Relaxed structures from a DFT study of the ligand transfer O* + SiF4 → O-SiF3* + F*, which hands F to a top Al atom (originally bonded to 3 O) on bare amorphous Al2O3

They can include metastable forms and reference structures, such as a clean host or a free molecule. Learned potentials proposed many of the starting structures, and made any amorphous part.

A slab (Al36F4H6O57Si), relaxed in r2SCAN+rVV10 with the first 52 atoms held:
104
Lattice="10.3634 0 0 -0.0736 10.699 0 0 0 27.5" pbc="T T F"
H 0.559 4.656 6
H 9.607 0.713 6.199
H 5.632 10.403 6.731
O 0.467 5.129 6.829
O 9.748 10.666 6.761
H 9.216 6.821 7.071
O 5.081 10.394 7.52
H 5.85 3.325 7.611
H 1.074 0.032 7.696
O 8.667 6.339 7.703
O 9.895 2.857 7.856
O 7.309 9.059 7.923
O 7.394 1.112 8.008
O 5.21 2.731 8.013
O 2.407 3.369 8.13
Al 9.449 4.684 8.081
Al 1.776 5.05 8.104
O 2.843 6.349 8.106
Al 8.641 10.293 8.097
O 1.708 0.529 8.281
Al 1.059 2.227 8.485
Al 5.694 1.061 8.626
O 7.882 4.029 8.639
O 9.609 8.793 8.656
Al 8.473 2.212 8.85
Al 5.698 9.097 8.78
Al 8.071 7.672 8.858
O 3.776 9.044 9.201
Al 3.864 3.176 9.336
O 0.419 4.942 9.326
O 9.387 0.712 9.424
Al 3.141 7.388 9.432
O 4.031 1.361 9.509
O 6.329 7.542 9.528
Al 2.936 10.63 9.5
O 5.972 10.427 9.972
Al 6.879 4.149 10.114
O 0.801 2.328 10.245
O 5.134 4.168 10.174
Al 10.305 8.272 10.16
O 1.593 7.613 10.329
O 9.011 7.104 10.36
O 7.605 2.534 10.503
O 2.728 4.054 10.619
Al 0.226 0.58 10.739
O 4.096 6.629 10.674
Al 0.954 4.024 10.781
O 1.936 10.629 10.955
O 7.274 5.504 11.122
Al 5.875 6.843 11.183
O 9.971 9.604 11.252
Al 4.009 4.947 11.604
Al 5.901 10.107 11.674
Al 8.946 6.044 11.792
Al 8.108 1.825 11.99
O 10.148 4.631 12.012
Al 1.839 7.176 12.047
O 6.301 8.389 12.144
O 9.788 1.374 12.177
O 7.272 0.356 12.468
O 0.115 7.339 12.5
O 4.413 10.544 12.531
O 2.455 5.627 12.625
O 5.203 5.957 12.645
O 4.569 3.468 12.673
Al 2.535 10.364 12.693
O 2.564 8.517 12.91
Al 10.108 9.017 12.931
O 2.343 1.494 13.216
O 7.593 2.792 13.409
Al 0.595 1.376 13.532
O 8.527 5.859 13.537
O 0.777 10.316 13.543
Al 3.501 2.626 13.82
Al 5.922 3.242 13.805
Al 6.917 8.325 13.814
O 8.558 9.031 13.794
Al 9.901 4.669 13.908
Al 7.813 10.613 14.127
O 0.018 2.902 14.186
Al 4.871 0.046 14.308
Al 2.403 5.379 14.389
Al 5.109 6.059 14.362
O 5.012 1.803 14.493
O 6.291 9.851 14.582
Al 2.719 8.386 14.724
O 2.994 3.872 14.85
Al 8.752 2.628 14.862
O 6.059 4.63 14.862
O 0.734 5.58 14.87
O 3.53 6.715 14.895
O 6.461 7.068 14.867
O 3.426 9.944 14.91
O 8.731 0.96 15.139
Al 7.617 5.642 15.135
O 8.702 4.238 15.412
O 1.19 8.201 15.464
Al 0.255 6.903 15.94
O 8.857 6.729 16.126
F 7.137 5.65 17.222
Si 8.66 6.156 17.677
F 0.225 6.562 17.665
F 9.1 4.791 18.318
F 8.362 7.254 18.748

A slab (Al36F4H6O57Si), relaxed in r2SCAN+rVV10 with the first 52 atoms held:
104
Lattice="10.3634 0 0 -0.0736 10.699 0 0 0 27.5" pbc="T T F"
H 0.559 4.656 6
H 9.607 0.713 6.199
H 5.632 10.403 6.731
O 0.467 5.129 6.829
O 9.748 10.666 6.761
H 9.216 6.821 7.071
O 5.081 10.394 7.52
H 5.85 3.325 7.611
H 1.074 0.032 7.696
O 8.667 6.339 7.703
O 9.895 2.857 7.856
O 7.309 9.059 7.923
O 7.394 1.112 8.008
O 5.21 2.731 8.013
O 2.407 3.369 8.13
Al 9.449 4.684 8.081
Al 1.776 5.05 8.104
O 2.843 6.349 8.106
Al 8.641 10.293 8.097
O 1.708 0.529 8.281
Al 1.059 2.227 8.485
Al 5.694 1.061 8.626
O 7.882 4.029 8.639
O 9.609 8.793 8.656
Al 8.473 2.212 8.85
Al 5.698 9.097 8.78
Al 8.071 7.672 8.858
O 3.776 9.044 9.201
Al 3.864 3.176 9.336
O 0.419 4.942 9.326
O 9.387 0.712 9.424
Al 3.141 7.388 9.432
O 4.031 1.361 9.509
O 6.329 7.542 9.528
Al 2.936 10.63 9.5
O 5.972 10.427 9.972
Al 6.879 4.149 10.114
O 0.801 2.328 10.245
O 5.134 4.168 10.174
Al 10.305 8.272 10.16
O 1.593 7.613 10.329
O 9.011 7.104 10.36
O 7.605 2.534 10.503
O 2.728 4.054 10.619
Al 0.226 0.58 10.739
O 4.096 6.629 10.674
Al 0.954 4.024 10.781
O 1.936 10.629 10.955
O 7.274 5.504 11.122
Al 5.875 6.843 11.183
O 9.971 9.604 11.252
Al 4.009 4.947 11.604
Al 5.885 10.12 11.677
Al 8.965 6.048 11.775
Al 8.097 1.834 11.999
O 10.145 4.613 12.002
Al 1.823 7.169 12.044
O 6.285 8.395 12.134
O 9.778 1.382 12.173
O 7.248 0.375 12.483
O 0.09 7.325 12.467
O 4.392 10.546 12.532
O 2.454 5.628 12.623
O 4.58 3.472 12.677
O 5.204 5.965 12.662
Al 2.519 10.362 12.692
O 2.527 8.519 12.903
Al 10.107 9.001 12.953
O 2.334 1.509 13.211
O 7.588 2.816 13.418
Al 0.588 1.381 13.519
O 8.545 5.845 13.511
O 0.762 10.329 13.54
Al 3.495 2.636 13.815
Al 5.914 3.246 13.828
Al 6.892 8.338 13.8
O 8.533 9.041 13.79
Al 9.914 4.64 13.876
Al 7.778 10.617 14.148
O -0.006 2.884 14.201
Al 4.828 0.04 14.313
Al 2.387 5.392 14.395
Al 5.09 6.068 14.383
O 4.997 1.8 14.499
O 6.246 9.843 14.564
Al 2.626 8.389 14.725
O 3.026 3.899 14.843
O 0.708 5.551 14.826
Al 8.731 2.637 14.887
O 6.072 4.646 14.893
O 3.508 6.739 14.898
O 6.485 7.061 14.867
O 3.37 9.941 14.903
Al 7.659 5.635 15.039
O 8.661 0.974 15.176
O 1.045 8.151 15.344
O 8.695 4.257 15.437
Al 0.278 6.791 16.031
O 8.794 6.814 16.179
F 7.496 8.961 16.971
Si 8 7.538 17.392
F 0.794 6.328 17.532
F 6.762 6.631 17.73
F 8.882 7.716 18.662

A slab (Al36F4H6O57Si), relaxed in r2SCAN+rVV10 with the first 52 atoms held:
104
Lattice="10.3634 0 0 -0.0736 10.699 0 0 0 27.5" pbc="T T F"
H 0.559 4.656 6
H 9.607 0.713 6.199
H 5.632 10.403 6.731
O 0.467 5.129 6.829
O 9.748 10.666 6.761
H 9.216 6.821 7.071
O 5.081 10.394 7.52
H 5.85 3.325 7.611
H 1.074 0.032 7.696
O 8.667 6.339 7.703
O 9.895 2.857 7.856
O 7.309 9.059 7.923
O 7.394 1.112 8.008
O 5.21 2.731 8.013
O 2.407 3.369 8.13
Al 9.449 4.684 8.081
Al 1.776 5.05 8.104
O 2.843 6.349 8.106
Al 8.641 10.293 8.097
O 1.708 0.529 8.281
Al 1.059 2.227 8.485
Al 5.694 1.061 8.626
O 7.882 4.029 8.639
O 9.609 8.793 8.656
Al 8.473 2.212 8.85
Al 5.698 9.097 8.78
Al 8.071 7.672 8.858
O 3.776 9.044 9.201
Al 3.864 3.176 9.336
O 0.419 4.942 9.326
O 9.387 0.712 9.424
Al 3.141 7.388 9.432
O 4.031 1.361 9.509
O 6.329 7.542 9.528
Al 2.936 10.63 9.5
O 5.972 10.427 9.972
Al 6.879 4.149 10.114
O 0.801 2.328 10.245
O 5.134 4.168 10.174
Al 10.305 8.272 10.16
O 1.593 7.613 10.329
O 9.011 7.104 10.36
O 7.605 2.534 10.503
O 2.728 4.054 10.619
Al 0.226 0.58 10.739
O 4.096 6.629 10.674
Al 0.954 4.024 10.781
O 1.936 10.629 10.955
O 7.274 5.504 11.122
Al 5.875 6.843 11.183
O 9.971 9.604 11.252
Al 4.009 4.947 11.604
Al 5.893 10.115 11.675
Al 8.971 6.052 11.782
Al 8.1 1.83 11.993
O 10.146 4.609 12.015
Al 1.833 7.169 12.033
O 6.292 8.393 12.139
O 9.782 1.395 12.17
O 7.261 0.364 12.476
O 0.1 7.314 12.453
O 4.406 10.554 12.537
O 2.449 5.627 12.628
O 4.581 3.472 12.675
O 5.195 5.968 12.659
Al 2.53 10.384 12.67
O 2.555 8.535 12.857
Al 10.149 8.988 12.982
O 2.347 1.53 13.191
O 7.588 2.805 13.411
Al 0.604 1.402 13.501
O 8.55 5.858 13.528
O 0.785 10.357 13.514
Al 3.504 2.643 13.82
Al 5.917 3.242 13.82
Al 6.908 8.332 13.804
O 8.552 9.032 13.794
Al 9.905 4.642 13.898
Al 7.796 10.61 14.134
O -0.005 2.885 14.214
Al 4.842 0.036 14.319
Al 2.376 5.391 14.397
Al 5.078 6.075 14.378
O 5 1.8 14.503
O 6.268 9.841 14.58
Al 2.63 8.399 14.666
O 3.022 3.903 14.848
Al 8.725 2.619 14.882
O 6.05 4.643 14.876
O 0.705 5.547 14.873
O 3.486 6.75 14.895
O 6.473 7.061 14.859
O 3.386 9.931 14.91
Al 7.626 5.63 15.046
O 0.974 8.195 15.116
O 8.651 0.962 15.186
O 8.661 4.234 15.43
Al 0.234 6.898 15.935
O 8.803 6.689 16.232
F 6.841 5.943 17.543
F 0.698 6.745 17.528
Si 8.339 6.423 17.77
F 9.032 5.257 18.534
F 8.34 7.724 18.626

A slab (Al36F4H6O57Si), relaxed in r2SCAN+rVV10 with the first 52 atoms held:
104
Lattice="10.3634 0 0 -0.0736 10.699 0 0 0 27.5" pbc="T T F"
H 0.559 4.656 6
H 9.607 0.713 6.199
H 5.632 10.403 6.731
O 0.467 5.129 6.829
O 9.748 10.666 6.761
H 9.216 6.821 7.071
O 5.081 10.394 7.52
H 5.85 3.325 7.611
H 1.074 0.032 7.696
O 8.667 6.339 7.703
O 9.895 2.857 7.856
O 7.309 9.059 7.923
O 7.394 1.112 8.008
O 5.21 2.731 8.013
O 2.407 3.369 8.13
Al 9.449 4.684 8.081
Al 1.776 5.05 8.104
O 2.843 6.349 8.106
Al 8.641 10.293 8.097
O 1.708 0.529 8.281
Al 1.059 2.227 8.485
Al 5.694 1.061 8.626
O 7.882 4.029 8.639
O 9.609 8.793 8.656
Al 8.473 2.212 8.85
Al 5.698 9.097 8.78
Al 8.071 7.672 8.858
O 3.776 9.044 9.201
Al 3.864 3.176 9.336
O 0.419 4.942 9.326
O 9.387 0.712 9.424
Al 3.141 7.388 9.432
O 4.031 1.361 9.509
O 6.329 7.542 9.528
Al 2.936 10.63 9.5
O 5.972 10.427 9.972
Al 6.879 4.149 10.114
O 0.801 2.328 10.245
O 5.134 4.168 10.174
Al 10.305 8.272 10.16
O 1.593 7.613 10.329
O 9.011 7.104 10.36
O 7.605 2.534 10.503
O 2.728 4.054 10.619
Al 0.226 0.58 10.739
O 4.096 6.629 10.674
Al 0.954 4.024 10.781
O 1.936 10.629 10.955
O 7.274 5.504 11.122
Al 5.875 6.843 11.183
O 9.971 9.604 11.252
Al 4.009 4.947 11.604
Al 5.893 10.115 11.675
Al 8.971 6.052 11.782
Al 8.099 1.83 11.993
O 10.146 4.61 12.015
Al 1.833 7.169 12.033
O 6.291 8.393 12.139
O 9.782 1.395 12.17
O 7.261 0.364 12.476
O 0.1 7.314 12.454
O 4.406 10.553 12.538
O 2.449 5.627 12.628
O 4.581 3.472 12.675
O 5.195 5.967 12.659
Al 2.53 10.383 12.67
O 2.555 8.535 12.858
Al 10.149 8.988 12.982
O 2.347 1.53 13.192
O 7.587 2.805 13.411
Al 0.604 1.402 13.501
O 8.551 5.858 13.528
O 0.785 10.357 13.514
Al 3.504 2.643 13.82
Al 5.917 3.242 13.82
Al 6.907 8.332 13.804
O 8.552 9.032 13.794
Al 9.906 4.642 13.898
Al 7.796 10.609 14.134
O -0.005 2.885 14.213
Al 4.842 0.036 14.32
Al 2.377 5.391 14.397
Al 5.078 6.075 14.378
O 5 1.8 14.503
O 6.268 9.841 14.579
Al 2.63 8.399 14.668
O 3.022 3.903 14.848
Al 8.725 2.619 14.882
O 6.051 4.643 14.876
O 0.705 5.547 14.873
O 3.486 6.75 14.895
O 6.473 7.06 14.859
O 3.386 9.931 14.911
Al 7.627 5.63 15.046
O 0.975 8.194 15.119
O 8.653 0.962 15.184
O 8.661 4.234 15.43
Al 0.234 6.897 15.935
O 8.803 6.689 16.231
F 6.839 5.954 17.548
F 0.695 6.742 17.529
Si 8.339 6.429 17.771
F 9.027 5.261 18.537
F 8.349 7.732 18.624

A slab (Al36F4H6O57Si), relaxed in r2SCAN+rVV10 with the first 52 atoms held:
104
Lattice="10.3634 0 0 -0.0736 10.699 0 0 0 27.5" pbc="T T F"
H 0.559 4.656 6
H 9.607 0.713 6.199
H 5.632 10.403 6.731
O 0.467 5.129 6.829
O 9.748 10.666 6.761
H 9.216 6.821 7.071
O 5.081 10.394 7.52
H 5.85 3.325 7.611
H 1.074 0.032 7.696
O 8.667 6.339 7.703
O 9.895 2.857 7.856
O 7.309 9.059 7.923
O 7.394 1.112 8.008
O 5.21 2.731 8.013
O 2.407 3.369 8.13
Al 9.449 4.684 8.081
Al 1.776 5.05 8.104
O 2.843 6.349 8.106
Al 8.641 10.293 8.097
O 1.708 0.529 8.281
Al 1.059 2.227 8.485
Al 5.694 1.061 8.626
O 7.882 4.029 8.639
O 9.609 8.793 8.656
Al 8.473 2.212 8.85
Al 5.698 9.097 8.78
Al 8.071 7.672 8.858
O 3.776 9.044 9.201
Al 3.864 3.176 9.336
O 0.419 4.942 9.326
O 9.387 0.712 9.424
Al 3.141 7.388 9.432
O 4.031 1.361 9.509
O 6.329 7.542 9.528
Al 2.936 10.63 9.5
O 5.972 10.427 9.972
Al 6.879 4.149 10.114
O 0.801 2.328 10.245
O 5.134 4.168 10.174
Al 10.305 8.272 10.16
O 1.593 7.613 10.329
O 9.011 7.104 10.36
O 7.605 2.534 10.503
O 2.728 4.054 10.619
Al 0.226 0.58 10.739
O 4.096 6.629 10.674
Al 0.954 4.024 10.781
O 1.936 10.629 10.955
O 7.274 5.504 11.122
Al 5.875 6.843 11.183
O 9.971 9.604 11.252
Al 4.009 4.947 11.604
Al 5.893 10.115 11.675
Al 8.972 6.053 11.782
Al 8.1 1.83 11.993
O 10.146 4.609 12.015
Al 1.833 7.169 12.033
O 6.292 8.393 12.139
O 9.781 1.395 12.17
O 7.261 0.364 12.477
O 0.099 7.314 12.453
O 4.406 10.553 12.537
O 2.449 5.627 12.628
O 4.581 3.473 12.675
O 5.195 5.968 12.659
Al 2.53 10.383 12.67
O 2.555 8.535 12.857
Al 10.149 8.988 12.982
O 2.347 1.531 13.191
O 7.588 2.805 13.411
Al 0.605 1.402 13.501
O 8.55 5.858 13.528
O 0.785 10.357 13.514
Al 3.504 2.644 13.82
Al 5.917 3.242 13.819
Al 6.908 8.332 13.804
O 8.552 9.033 13.794
Al 9.905 4.642 13.899
Al 7.796 10.61 14.134
O -0.005 2.884 14.214
Al 4.842 0.036 14.319
Al 2.376 5.391 14.397
Al 5.078 6.075 14.378
O 5 1.8 14.502
O 6.267 9.841 14.58
Al 2.63 8.399 14.666
O 3.022 3.903 14.848
Al 8.725 2.619 14.883
O 6.051 4.644 14.876
O 0.705 5.547 14.874
O 3.486 6.75 14.895
O 6.473 7.061 14.859
O 3.385 9.932 14.908
Al 7.626 5.63 15.046
O 0.974 8.195 15.116
O 8.65 0.962 15.187
O 8.661 4.234 15.429
Al 0.235 6.898 15.935
O 8.804 6.689 16.232
F 6.843 5.94 17.542
F 0.698 6.745 17.528
Si 8.34 6.421 17.77
F 9.033 5.253 18.531
F 8.341 7.719 18.629
